Relaxed point defects in Ag2CdGeSeTe3 (P1)

Each is one defect in a periodic cell, named by the atoms that it adds and removes. Nearby atoms may have rearranged, and its site needn't be the most stable one. Unless it was free, the lattice is the bulk crystal's, which may come from another functional.

One Se vacancy (Ag12Cd6Ge6Se5Te18, charge -2), relaxed in r2SCAN:
47
Lattice="-9.5243 -3.225 6.1122 -9.5436 3.1767 -6.1667 -0.032 -12.6519 0.0786" pbc="T T T"
Ag -9.638 -9.309 -5.794
Se -11.256 1.709 -4.551
Se -11.263 -4.657 -4.487
Te -7.986 -1.709 -4.489
Ag -9.383 -6.44 -3.331
Ge -6.231 -3.456 -3.339
Ge -6.333 -9.507 -3.151
Ge -12.723 -9.607 -3.072
Ge -12.717 -3.244 -3.141
Ag -9.644 0.067 -3.086
Te -11.134 -7.978 -1.751
Te -7.864 -10.974 -1.594
Te -14.24 -4.747 -1.563
Te -7.98 -4.704 -1.649
Te -5.063 -1.662 -1.626
Te -11.33 -1.606 -1.594
Te -14.393 -10.782 -1.46
Te -4.967 -7.908 -1.536
Ag -12.732 -6.504 -0.078
Ag -13.083 -0.057 -0.111
Cd -9.607 -3.169 0.019
Cd -3.253 -2.98 0.007
Cd -9.524 -9.403 0.08
Cd -3.187 -9.412 0.106
Ag -0.156 -6.389 0.062
Ag -6.605 -6.293 0.13
Cd -15.986 -3.174 0.072
Ag -6.565 -0.089 0.097
Cd -14.953 -8.11 0.168
Te -17.012 -11.107 1.289
Te -10.976 -11.445 1.433
Te -4.738 -11.235 1.631
Te -11.155 -4.984 1.606
Te -4.727 -4.835 1.564
Se -14.42 -1.56 1.603
Se -8.081 -1.616 1.64
Se -8.078 -7.857 1.721
Ge -9.444 -12.815 3.107
Ge -9.507 -6.44 3.051
Ag -12.856 -3.227 3.099
Ag -6.348 -3.141 3.134
Ag -6.495 -9.581 3.191
Ag -12.328 -10.031 3.321
Te -11.115 -7.897 4.52
Te -11.079 -14.273 4.582
Te -8.152 -4.788 4.581
Te -8.03 -11.317 4.739

One Se vacancy (Ag12Cd6Ge6Se5Te18, charge -1, atomic moments summing to 0.6 μB), loosely relaxed in r2SCAN:
47
Lattice="-9.5243 -3.225 6.1122 -9.5436 3.1767 -6.1667 -0.032 -12.6519 0.0786" pbc="T T T"
Ag -9.64 -9.267 -5.745
Se -11.285 -4.646 -4.47
Te -7.958 -1.726 -4.542
Se -11.255 1.7 -4.544
Ge -6.22 -3.458 -3.396
Ag -9.444 -6.477 -3.291
Ge -12.707 -9.596 -3.071
Ge -6.327 -9.496 -3.142
Ge -12.71 -3.251 -3.119
Ag -9.634 0.043 -3.11
Te -11.186 -7.975 -1.669
Te -7.952 -4.7 -1.718
Te -5.04 -1.689 -1.698
Te -7.864 -10.977 -1.603
Te -14.296 -4.716 -1.595
Te -11.325 -1.618 -1.593
Te -4.963 -7.893 -1.538
Te -14.357 -10.78 -1.438
Ag -13.05 -0.045 -0.08
Ag -12.852 -6.5 -0.038
Cd -9.522 -3.132 0
Cd -3.258 -2.977 0.008
Ag -6.53 -0.102 0.047
Cd -9.484 -9.388 0.105
Cd -3.194 -9.404 0.098
Ag -6.615 -6.257 0.094
Ag -0.217 -6.347 0.06
Cd -15.983 -3.113 0.064
Cd -15.019 -8.338 0.296
Te -17.013 -11.069 1.327
Te -10.937 -11.437 1.456
Te -11.108 -4.982 1.527
Te -4.735 -11.245 1.624
Te -4.717 -4.859 1.591
Se -14.404 -1.55 1.614
Se -8.049 -7.828 1.724
Se -8.022 -1.605 1.651
Ge -9.505 -6.427 3.037
Ge -9.423 -12.83 3.117
Ag -12.807 -3.266 3.055
Ag -6.53 -9.631 3.193
Ag -6.337 -3.159 3.166
Ag -12.377 -9.997 3.272
Te -11.148 -7.88 4.475
Te -11.077 -14.275 4.578
Te -8.186 -4.773 4.593
Te -8.075 -11.305 4.777

One Te vacancy (Ag12Cd6Ge6Se6Te17, charge +2), relaxed in r2SCAN:
47
Lattice="-9.5243 -3.225 6.1122 -9.5436 3.1767 -6.1667 -0.032 -12.6519 0.0786" pbc="T T T"
Ag -9.397 -3.702 -5.502
Te -7.849 -8.101 -4.653
Te -7.79 -1.723 -4.581
Se -11.225 1.659 -4.5
Se -11.379 -4.761 -4.346
Ag -9.43 -6.329 -3.16
Ge -12.622 -9.532 -3.054
Ge -6.238 -3.247 -3.093
Ag -9.542 -0.03 -3.148
Ge -6.379 -9.565 -3.04
Ge -12.67 -3.225 -3.04
Te -4.728 -1.626 -1.717
Te -7.872 -11.096 -1.564
Te -14.224 -10.971 -1.578
Te -11.207 -7.881 -1.624
Te -7.884 -4.621 -1.575
Te -11.363 -1.475 -1.643
Te -14.204 -4.653 -1.489
Te -5.145 -7.892 -1.432
Cd -9.503 -9.407 -0.041
Cd -15.899 -9.334 0.002
Cd -15.876 -2.971 -0.002
Cd -9.572 -2.878 -0.05
Ag -6.393 -0.168 -0.021
Cd -3.274 -9.358 0.075
Ag -12.842 -6.448 0.07
Ag -12.97 -12.625 0.226
Ag -0.33 -12.593 0.173
Ag -6.922 -6.442 0.255
Cd -3.596 -2.848 0.485
Te -10.924 -4.929 1.421
Te -4.668 -11.307 1.579
Te -11.013 -11.189 1.562
Te -4.772 -5.072 1.558
Se -8.041 -1.463 1.616
Se -14.361 -7.881 1.661
Se -14.398 -1.512 1.681
Se -8.094 -8.119 1.895
Ge -8.724 -5.9 2.331
Ag -13.149 -9.98 2.728
Ag -12.581 -3.146 2.895
Ag -6.31 -3.114 2.969
Ge -9.476 -12.708 3.056
Ag -6.145 -9.614 3.184
Te -11.091 -14.126 4.543
Te -8.131 -11.022 4.548
Te -8.089 -4.677 4.519

One Te vacancy (Ag12Cd6Ge6Se6Te17, charge -2), loosely relaxed in r2SCAN:
47
Lattice="-9.5243 -3.225 6.1122 -9.5436 3.1767 -6.1667 -0.032 -12.6519 0.0786" pbc="T T T"
Ag -9.586 3.122 -6.084
Te -7.773 -8.118 -4.51
Se -11.008 -4.863 -4.517
Te -7.855 -1.813 -4.526
Se -11.103 1.752 -4.403
Ge -12.749 -3.198 -3.475
Ag -9.551 -6.511 -3.117
Ag -9.596 -0.201 -3.093
Ge -12.666 -9.597 -2.987
Ge -6.252 -9.616 -3.005
Ge -6.069 -2.964 -2.792
Te -7.954 -4.644 -1.808
Te -7.88 -11.118 -1.584
Te -14.14 -4.733 -1.628
Te -11.371 -1.669 -1.614
Te -14.244 -11.017 -1.459
Te -11.269 -7.988 -1.499
Te -4.955 -7.963 -1.438
Cd -9.55 -3.139 -0.106
Ag -6.704 -6.282 -0.02
Cd -15.92 -3.321 -0.028
Cd -9.461 -9.466 0.107
Cd -15.914 -9.315 0.117
Cd -3.009 -9.336 0.068
Ag -13.031 -6.521 0.137
Ag -0.213 -6.343 0.126
Ag -12.831 -0.153 0.136
Cd -2.947 -3.081 0.302
Ag -6.666 -12.455 0.435
Te -5.068 -4.398 1.252
Te -11.061 -5.021 1.473
Te -4.539 -11.272 1.563
Se -14.457 -1.637 1.577
Se -8.139 -1.51 1.585
Te -11.107 -11.191 1.662
Se -8.026 -7.843 1.69
Se -14.507 -7.866 1.774
Ag -12.391 -2.864 2.521
Ge -9.495 -12.709 3.049
Ge -9.467 -6.426 3.026
Ag -12.894 -9.506 3.065
Ag -6.274 -9.531 3.068
Ag -6.488 -2.96 3.089
Te -10.968 -14.254 4.547
Te -8.073 -11.098 4.522
Te -11.094 -7.849 4.532
Te -8.025 -4.836 4.516

One Te vacancy (Ag12Cd6Ge6Se6Te17, charge +1, atomic moments summing to 0.7 μB), relaxed in r2SCAN:
47
Lattice="-9.5243 -3.225 6.1122 -9.5436 3.1767 -6.1667 -0.032 -12.6519 0.0786" pbc="T T T"
Ag -9.384 -3.732 -5.521
Te -7.862 -8.067 -4.6
Te -7.778 -1.734 -4.613
Se -11.238 1.672 -4.475
Se -11.384 -4.752 -4.36
Ag -9.525 -0.051 -3.178
Ge -6.367 -9.571 -3.052
Ag -9.472 -6.321 -3.123
Ge -6.268 -3.251 -3.085
Ge -12.644 -9.524 -3.028
Ge -12.678 -3.218 -3.045
Te -4.768 -1.622 -1.698
Te -11.343 -1.486 -1.654
Te -7.882 -11.086 -1.58
Te -14.25 -10.979 -1.576
Te -11.234 -7.887 -1.581
Te -7.908 -4.612 -1.575
Te -5.055 -7.923 -1.499
Te -14.215 -4.674 -1.533
Cd -9.457 -9.364 -0.007
Cd -15.908 -9.346 0.029
Cd -15.848 -2.98 -0.016
Cd -9.672 -2.965 0.014
Ag -6.446 -0.169 -0.004
Cd -3.263 -9.386 0.085
Ag -6.813 -6.497 0.137
Ag -12.833 -6.39 0.099
Ag -12.967 -12.646 0.202
Ag -0.313 -12.603 0.208
Cd -3.613 -2.824 0.505
Te -10.981 -11.223 1.522
Te -10.967 -4.942 1.54
Te -4.685 -11.315 1.583
Te -4.78 -5.058 1.566
Se -8.07 -1.502 1.62
Se -14.368 -7.862 1.658
Se -14.39 -1.52 1.677
Se -8.097 -8.073 1.854
Ge -8.505 -5.692 2.188
Ag -13.105 -9.966 2.651
Ag -12.605 -3.134 2.927
Ag -6.379 -3.165 3.044
Ge -9.472 -12.724 3.062
Ag -6.209 -9.552 3.079
Te -8.109 -11.036 4.534
Te -11.072 -14.136 4.569
Te -8.111 -4.714 4.633

One Cd vacancy (Ag12Cd5Ge6Se6Te18, charge -2), relaxed in r2SCAN:
47
Lattice="-9.5243 -3.225 6.1122 -9.5436 3.1767 -6.1667 -0.032 -12.6519 0.0786" pbc="T T T"
Ag -9.629 -9.316 -5.837
Te -7.862 -1.719 -4.565
Se -11.221 -4.614 -4.486
Se -11.186 1.709 -4.529
Ag -9.424 -6.483 -3.275
Ge -6.368 -9.498 -3.13
Ge -12.667 -3.253 -3.121
Ge -6.231 -3.241 -3.135
Ag -9.572 0.004 -3.107
Ge -12.685 -9.624 -3.027
Te -7.884 -4.681 -1.658
Te -7.879 -10.987 -1.558
Te -11.227 -7.905 -1.649
Te -4.917 -7.944 -1.566
Te -14.228 -4.738 -1.61
Te -11.315 -1.603 -1.587
Te -4.903 -1.598 -1.555
Te -14.374 -10.707 -1.404
Ag -13.064 -12.635 -0.001
Cd -15.876 -3.084 0.019
Cd -9.479 -3.054 0.022
Cd -9.562 -9.39 0.082
Cd -3.153 -9.401 0.098
Ag -12.914 -6.499 0.149
Ag -6.532 -6.365 0.091
Cd -3.096 -3.075 0.052
Ag -6.543 -12.674 0.205
Te -17.06 -11.118 1.316
Se -14.609 -7.917 1.535
Te -11.015 -4.954 1.511
Te -11.117 -11.255 1.556
Te -4.662 -11.224 1.65
Te -4.688 -4.876 1.595
Se -14.398 -1.526 1.63
Se -8.042 -7.859 1.71
Se -8.077 -1.494 1.671
Ag -12.874 -9.411 2.941
Ge -9.452 -6.421 3.04
Ag -12.738 -3.23 2.992
Ge -9.501 -12.674 3.098
Ag -6.515 -9.641 3.204
Ag -6.246 -3.075 3.186
Te -11.057 -14.236 4.548
Te -11.013 -7.945 4.506
Te -8.104 -4.755 4.559
Te -7.955 -11.455 4.743
Ag -9.553 -9.698 6.102

One Ge vacancy (Ag12Cd6Ge5Se6Te18, charge -4), loosely relaxed in r2SCAN:
47
Lattice="-9.5243 -3.225 6.1122 -9.5436 3.1767 -6.1667 -0.032 -12.6519 0.0786" pbc="T T T"
Ag -9.679 -2.934 -5.923
Te -7.812 -8.005 -4.584
Se -11.235 -4.61 -4.467
Se -11.131 1.695 -4.463
Te -7.711 -1.836 -4.434
Ag -9.498 -0.153 -3.244
Ge -12.638 -9.546 -3.088
Ge -6.323 -9.53 -3.06
Ge -12.69 -3.216 -3.118
Ag -9.426 -6.184 -2.98
Te -14.236 -11.122 -1.712
Te -11.176 -7.912 -1.657
Te -7.695 -4.536 -1.712
Te -7.85 -11.048 -1.559
Te -4.948 -7.887 -1.551
Te -5.032 -1.764 -1.627
Te -11.241 -1.652 -1.576
Te -14.212 -4.633 -1.506
Cd -15.641 -9.379 0.036
Cd -9.503 -9.421 0.049
Cd -9.441 -3.319 -0.042
Cd -3.164 -2.81 -0.004
Ag -0.139 -12.652 0.147
Cd -3.17 -9.342 0.101
Ag -12.877 -6.546 0.073
Ag -6.712 -6.317 0.064
Cd -16.091 -3.156 0.138
Ag -12.872 -0.084 0.056
Ag -6.3 -0.066 0.069
Te -4.609 -4.95 1.411
Se -8.079 -1.479 1.544
Te -11.041 -11.243 1.606
Se -14.438 -7.838 1.635
Te -11.117 -4.923 1.59
Se -14.441 -1.533 1.624
Te -4.697 -11.118 1.721
Se -8.09 -7.849 1.725
Ag -12.833 -9.449 2.849
Ag -6.39 -3.24 2.796
Ge -9.547 -6.43 3.039
Ge -9.447 -12.763 3.074
Ag -12.892 -3.281 3.22
Ag -6.46 -9.456 3.259
Te -11.094 -14.225 4.547
Te -11.109 -7.882 4.526
Te -8.06 -4.791 4.453
Te -8.151 -11.165 4.706

One Ge vacancy (Ag12Cd6Ge5Se6Te18, charge -3, atomic moments summing to 0.7 μB), loosely relaxed in r2SCAN:
47
Lattice="-9.5243 -3.225 6.1122 -9.5436 3.1767 -6.1667 -0.032 -12.6519 0.0786" pbc="T T T"
Ag -9.662 -9.48 -5.991
Ag -9.662 -2.955 -5.907
Te -7.793 -7.994 -4.573
Se -11.198 1.684 -4.518
Se -11.192 -4.624 -4.445
Te -7.696 -1.813 -4.424
Ag -9.517 -0.113 -3.284
Ge -12.642 -9.552 -3.091
Ge -6.308 -9.543 -3.058
Ge -12.666 -3.231 -3.108
Ag -9.358 -6.161 -2.976
Te -14.238 -11.095 -1.693
Te -11.152 -7.915 -1.681
Te -7.6 -4.471 -1.697
Te -7.885 -11.047 -1.582
Te -5.082 -1.676 -1.608
Te -11.227 -1.645 -1.592
Te -4.952 -7.893 -1.534
Te -14.201 -4.671 -1.531
Cd -9.421 -3.298 -0.06
Ag -12.872 -6.58 0.048
Cd -3.233 -2.908 -0.016
Ag -12.867 -0.09 0.038
Cd -9.522 -9.433 0.068
Cd -15.645 -9.338 0.053
Cd -3.15 -9.332 0.104
Ag -6.728 -6.315 0.072
Cd -16.058 -3.173 0.106
Ag -6.446 -12.685 0.194
Te -4.639 -4.984 1.444
Te -11.104 -4.938 1.544
Te -11.074 -11.243 1.621
Se -14.432 -1.542 1.611
Se -8.101 -1.493 1.583
Te -4.691 -11.15 1.68
Se -14.426 -7.804 1.663
Se -8.102 -7.85 1.727
Ag -6.386 -3.227 2.829
Ag -12.847 -9.432 2.9
Ge -9.542 -6.415 3.04
Ge -9.484 -12.761 3.084
Ag -12.852 -3.304 3.12
Ag -6.456 -9.487 3.226
Te -11.091 -7.882 4.538
Te -8.055 -4.787 4.469
Te -11.098 -14.249 4.566
Te -8.159 -11.162 4.705

One interstitial Se atom (Ag12Cd6Ge6Se7Te18, charge -2), relaxed in r2SCAN:
49
Lattice="-9.5243 -3.225 6.1122 -9.5436 3.1767 -6.1667 -0.032 -12.6519 0.0786" pbc="T T T"
Ag -9.615 -3.214 -6.063
Se -11.302 -4.918 -4.885
Te -7.87 -8.095 -4.644
Te -7.875 -1.578 -4.601
Se -11.293 1.627 -4.456
Ge -12.732 -3.568 -3.477
Ag -9.634 -6.338 -3.337
Ge -6.363 -3.163 -3.161
Ge -12.687 -9.528 -3.084
Ge -6.333 -9.511 -3.062
Ag -9.477 0.275 -3.016
Se -10.798 -2.369 -2.908
Te -7.953 -4.7 -1.763
Te -11.231 -7.902 -1.662
Te -14.211 -4.753 -1.663
Te -4.839 -1.621 -1.714
Te -14.203 -11.003 -1.564
Te -4.945 -7.894 -1.577
Te -7.778 -10.913 -1.405
Te -10.843 -1.006 -0.708
Cd -3.197 -9.68 -0.276
Cd -15.936 -9.387 -0.049
Ag -6.691 -6.385 -0.02
Cd -15.781 -3.077 -0.02
Ag -6.392 -0.154 0.046
Cd -9.665 -9.403 0.136
Ag -12.835 -6.408 0.07
Cd -3.221 -3.087 0.079
Ag -0.264 -0.075 0.128
Cd -9.088 -3.042 0.256
Ag -13.04 -12.319 0.519
Te -4.736 -5.057 1.44
Te -10.881 -4.965 1.413
Te -4.695 -11.205 1.597
Se -14.519 -7.779 1.566
Se -14.391 -1.516 1.638
Se -8.051 -7.861 1.68
Se -7.374 -1.84 1.753
Te -11.224 -10.835 1.88
Ge -9.316 -12.903 2.648
Ag -12.654 -3.296 2.853
Ge -9.452 -6.455 3.023
Ag -6.469 -9.573 3.119
Ag -12.99 -9.179 3.136
Ag -6.075 -3.543 3.256
Te -10.934 -14.375 4.364
Te -8.162 -11.237 4.506
Te -11.017 -7.854 4.592
Te -8.107 -4.848 4.591

One interstitial Te atom (Ag12Cd6Ge6Se6Te19, charge -2), loosely relaxed in r2SCAN:
49
Lattice="-9.5243 -3.225 6.1122 -9.5436 3.1767 -6.1667 -0.032 -12.6519 0.0786" pbc="T T T"
Ag -9.708 -2.977 -6.023
Te -7.78 -8.007 -4.634
Se -11.169 1.836 -4.635
Se -11.238 -4.556 -4.498
Te -8.183 -1.398 -4.369
Ag -9.382 -6.105 -3.308
Ge -12.642 -9.507 -3.158
Ge -12.749 -3.243 -3.115
Ge -6.366 -9.543 -3.036
Ag -9.898 0.286 -2.929
Ge -5.447 -4.029 -2.498
Te -14.114 -11.37 -2.072
Te -10.935 -7.987 -1.905
Te -11.364 -1.632 -1.555
Te -7.909 -11.002 -1.487
Te -14.22 -4.675 -1.462
Te -7.915 -4.626 -1.522
Te -5.057 -7.947 -1.436
Te -5.04 -1.562 -1.447
Cd -15.668 -9.85 -0.348
Ag -12.409 -6.404 -0.243
Cd -9.647 -9.456 0.135
Cd -3.127 -9.336 0.101
Cd -16.1 -3.085 0.118
Cd -9.578 -3.075 0.055
Cd -3.16 -2.901 0.075
Ag -12.954 -12.634 0.175
Ag -6.803 -6.421 0.2
Ag -6.531 -12.57 0.32
Se -13.631 -8.615 0.735
Te -15.63 -6.663 1.143
Te -4.641 -5.03 1.346
Te -11.117 -4.883 1.605
Se -14.475 -1.505 1.614
Se -8.146 -1.443 1.599
Te -4.699 -11.075 1.709
Te -11.221 -11.148 1.754
Se -8.175 -7.932 1.806
Ag -6.512 -3.365 2.603
Ge -9.574 -12.699 3.065
Ge -9.561 -6.418 3.05
Ag -12.934 -3.239 3.074
Ag -13.196 -9.257 3.213
Ag -6.476 -9.5 3.308
Te -8.061 -4.772 4.413
Te -11.157 -14.221 4.505
Te -11.141 -7.851 4.522
Te -8.131 -11.276 4.737
Ag -9.618 -15.798 6.149

One interstitial Te atom (Ag12Cd6Ge6Se6Te19, charge -1, atomic moments summing to 0.7 μB), loosely relaxed in r2SCAN:
49
Lattice="-9.5243 -3.225 6.1122 -9.5436 3.1767 -6.1667 -0.032 -12.6519 0.0786" pbc="T T T"
Te -7.786 -8.019 -4.626
Se -11.142 1.844 -4.617
Se -11.232 -4.575 -4.459
Te -8.211 -1.387 -4.459
Ag -9.359 -6.129 -3.281
Ge -12.639 -9.511 -3.157
Ge -12.739 -3.233 -3.11
Ge -6.345 -9.541 -3.04
Ag -9.866 0.276 -2.934
Ge -5.482 -3.949 -2.56
Te -14.113 -11.374 -2.069
Te -10.967 -7.983 -1.874
Te -11.322 -1.638 -1.558
Te -7.885 -11.015 -1.496
Te -14.225 -4.666 -1.489
Te -7.855 -4.645 -1.515
Te -5.058 -7.922 -1.436
Te -4.998 -1.575 -1.415
Cd -15.684 -9.869 -0.345
Ag -12.45 -6.395 -0.232
Cd -9.659 -9.486 0.133
Cd -3.134 -9.315 0.108
Ag -0.19 -6.246 0.116
Cd -9.548 -3.072 0.071
Cd -16.07 -3.044 0.086
Ag -12.923 -12.649 0.158
Ag -6.815 -6.453 0.232
Cd -3.141 -2.914 0.151
Ag -6.531 -12.571 0.313
Se -13.65 -8.608 0.755
Te -15.669 -6.628 1.114
Te -4.647 -5.041 1.357
Te -11.114 -4.884 1.586
Se -14.455 -1.508 1.61
Se -8.162 -1.409 1.599
Te -4.692 -11.088 1.692
Te -11.267 -11.122 1.782
Se -8.194 -7.959 1.808
Ag -6.524 -3.347 2.604
Ge -9.573 -6.427 3.038
Ge -9.612 -12.696 3.08
Ag -12.919 -3.252 3.067
Ag -13.196 -9.189 3.221
Ag -6.462 -9.506 3.287
Te -8.078 -4.774 4.391
Te -11.173 -14.222 4.525
Te -11.149 -7.844 4.562
Te -8.129 -11.279 4.707
Ag -9.611 -15.802 6.135

One interstitial Ag atom (Ag13Cd6Ge6Se6Te18, charge +1), relaxed in r2SCAN:
49
Lattice="-9.5243 -3.225 6.1122 -9.5436 3.1767 -6.1667 -0.032 -12.6519 0.0786" pbc="T T T"
Ag -9.64 -3.127 -6.063
Te -7.786 -8.175 -4.583
Se -11.35 -4.513 -4.61
Te -7.811 -1.7 -4.601
Se -11.21 1.66 -4.502
Ge -6.184 -9.699 -3.153
Ge -12.646 -9.578 -3.096
Ge -12.697 -3.191 -3.125
Ge -6.251 -3.197 -3.133
Ag -9.517 0.012 -3.15
Ag -9.935 -5.887 -2.956
Ag -7.955 -7.452 -1.872
Te -14.198 -4.74 -1.664
Te -11.252 -1.591 -1.661
Te -14.212 -11.021 -1.58
Te -7.821 -11.039 -1.581
Te -11.239 -7.952 -1.573
Te -4.916 -7.967 -1.612
Te -4.887 -1.597 -1.597
Te -7.87 -4.555 -1.546
Cd -15.811 -3.115 -0.041
Cd -3.108 -3.051 0.02
Ag -12.854 -12.703 0.112
Cd -15.86 -9.428 0.057
Cd -9.453 -9.409 0.102
Cd -3.201 -9.433 0.092
Ag -12.896 -6.424 0.083
Cd -9.616 -2.996 0.126
Ag -6.527 -0.109 0.075
Ag -0.228 -12.686 0.164
Ag -6.458 -6.339 0.162
Te -11.002 -4.995 1.522
Te -11.002 -11.252 1.565
Te -4.683 -11.294 1.583
Te -4.672 -4.839 1.567
Se -14.249 -1.647 1.558
Se -14.399 -7.881 1.67
Se -8.006 -7.837 1.714
Se -8.05 -1.514 1.672
Ag -12.714 -9.554 3.019
Ag -6.367 -9.578 3.041
Ag -12.639 -3.284 3.012
Ag -6.385 -3.168 3.045
Ge -9.47 -12.738 3.09
Ge -9.433 -6.426 3.05
Te -11.015 -7.901 4.505
Te -11.049 -14.209 4.564
Te -8.067 -11.139 4.593
Te -8.066 -4.797 4.561

One interstitial Cd atom (Ag12Cd7Ge6Se6Te18, charge +2), relaxed in r2SCAN:
49
Lattice="-9.5243 -3.225 6.1122 -9.5436 3.1767 -6.1667 -0.032 -12.6519 0.0786" pbc="T T T"
Ag -9.665 -3.114 -6.05
Ag -9.672 3.091 -6.04
Te -7.681 -8.18 -4.607
Se -11.325 -4.524 -4.577
Te -7.84 -1.678 -4.582
Se -11.209 1.64 -4.512
Ge -6.068 -9.72 -3.193
Ge -12.706 -3.176 -3.153
Ge -6.245 -3.167 -3.154
Ge -12.645 -9.596 -3.129
Ag -9.464 0.094 -3.127
Ag -9.968 -5.827 -2.813
Cd -8.178 -7.748 -1.786
Te -14.206 -4.733 -1.699
Te -11.223 -1.584 -1.718
Te -14.221 -11.007 -1.602
Te -7.836 -10.87 -1.566
Te -4.825 -7.973 -1.64
Te -7.826 -4.588 -1.557
Te -4.938 -1.547 -1.594
Te -11.268 -7.958 -1.525
Cd -15.828 -3.147 -0.054
Ag -12.88 -0.131 -0.069
Cd -15.833 -9.346 0.016
Cd -3.162 -3.029 0.002
Ag -6.613 -12.661 0.124
Cd -3.139 -9.445 0.109
Ag -6.466 -6.484 0.052
Ag -12.896 -6.312 0.109
Cd -9.584 -2.979 0.085
Cd -9.672 -9.457 0.368
Te -10.97 -4.949 1.524
Te -4.713 -4.895 1.492
Se -14.202 -1.717 1.54
Te -11.128 -11.388 1.643
Te -4.667 -11.29 1.567
Se -8.033 -1.489 1.644
Se -8.025 -7.851 1.706
Se -14.375 -7.839 1.653
Ag -6.356 -9.601 3.032
Ag -12.688 -9.462 3.018
Ag -6.348 -3.158 2.967
Ge -9.455 -12.779 3.119
Ge -9.416 -6.382 3.055
Ag -12.608 -3.295 3.058
Te -10.998 -7.849 4.517
Te -8.009 -4.767 4.532
Te -10.996 -14.255 4.617
Te -8.095 -11.108 4.581

One interstitial Cd atom (Ag12Cd7Ge6Se6Te18, charge +1, atomic moments summing to 0.7 μB), relaxed in r2SCAN:
49
Lattice="-9.5243 -3.225 6.1122 -9.5436 3.1767 -6.1667 -0.032 -12.6519 0.0786" pbc="T T T"
Ag -9.711 -9.547 -5.918
Te -7.682 -8.169 -4.574
Se -11.35 -4.506 -4.592
Te -7.83 -1.666 -4.613
Se -11.244 1.637 -4.517
Ge -6.089 -9.725 -3.166
Ge -12.721 -3.166 -3.153
Ge -6.207 -3.137 -3.165
Ag -9.508 0.06 -3.171
Ge -12.709 -9.607 -3.109
Ag -10.017 -5.771 -2.795
Cd -8.204 -7.695 -1.763
Te -14.183 -4.73 -1.669
Te -11.222 -1.605 -1.7
Te -14.286 -11.067 -1.59
Te -7.864 -10.927 -1.605
Te -11.204 -7.994 -1.569
Te -4.82 -7.982 -1.641
Te -7.798 -4.604 -1.599
Te -4.896 -1.506 -1.588
Cd -15.824 -3.118 -0.057
Ag -12.876 -0.135 -0.058
Cd -15.822 -9.357 0.04
Cd -3.164 -3.02 0.002
Ag -6.631 -12.677 0.098
Cd -3.166 -9.459 0.118
Ag -6.466 -6.475 0.065
Ag -12.804 -6.364 0.057
Ag -0.119 -6.279 0.101
Cd -9.558 -3.049 0.065
Cd -9.59 -9.44 0.339
Te -4.723 -4.883 1.493
Te -11.083 -11.371 1.604
Te -4.725 -11.284 1.553
Se -14.336 -7.825 1.616
Te -10.972 -4.951 1.567
Se -14.203 -1.709 1.567
Se -8.046 -1.499 1.625
Se -8.013 -7.83 1.761
Ag -6.352 -9.57 3.043
Ag -12.696 -9.495 2.977
Ag -6.386 -3.176 2.956
Ge -9.442 -12.767 3.111
Ge -9.426 -6.396 3.102
Ag -12.568 -3.258 3.077
Te -11.043 -7.875 4.518
Te -10.97 -14.227 4.635
Te -8.079 -11.111 4.593
Te -8.025 -4.747 4.554

One interstitial Ge atom (Ag12Cd6Ge7Se6Te18, charge +2), relaxed in r2SCAN:
49
Lattice="-9.5243 -3.225 6.1122 -9.5436 3.1767 -6.1667 -0.032 -12.6519 0.0786" pbc="T T T"
Ag -9.687 -3.162 -5.955
Te -7.835 -8.033 -4.592
Se -11.313 1.795 -4.607
Se -11.225 -4.668 -4.455
Te -7.696 -1.804 -4.518
Ge -12.688 -3.303 -3.157
Ge -12.738 -9.512 -3.109
Ge -6.242 -9.5 -3.148
Ag -9.52 -6.342 -3.125
Ge -6.096 -3.419 -3.143
Ag -9.979 0.405 -2.89
Ge -8.154 -1.244 -1.794
Te -14.245 -11.06 -1.662
Te -7.875 -10.925 -1.579
Te -11.262 -7.941 -1.645
Te -14.225 -4.721 -1.589
Te -7.866 -4.654 -1.637
Te -11.299 -1.678 -1.598
Te -4.832 -1.665 -1.647
Te -4.986 -7.899 -1.528
Cd -15.823 -9.44 -0.005
Ag -12.862 -6.46 0.043
Cd -15.817 -3.013 -0.006
Ag -12.925 -12.665 0.108
Ag -6.501 -12.701 0.132
Ag -0.154 -12.619 0.142
Cd -3.149 -9.328 0.053
Ag -6.641 -6.362 0.117
Cd -3.139 -3.133 0.093
Cd -9.65 -9.351 0.162
Cd -9.53 -3.118 0.22
Te -4.704 -11.184 1.547
Te -4.686 -4.985 1.528
Te -11.026 -11.315 1.59
Se -14.242 -8.021 1.629
Te -11.041 -5.013 1.559
Se -14.329 -1.535 1.621
Se -8.066 -7.869 1.696
Se -7.998 -1.493 1.698
Ag -6.368 -3.287 2.998
Ag -12.669 -3.221 2.983
Ge -9.453 -12.736 3.124
Ag -12.652 -9.647 3.13
Ag -6.39 -9.518 3.068
Ge -9.45 -6.463 3.066
Te -11.055 -14.2 4.561
Te -8.073 -11.102 4.62
Te -11.005 -7.925 4.57
Te -8.092 -4.807 4.553
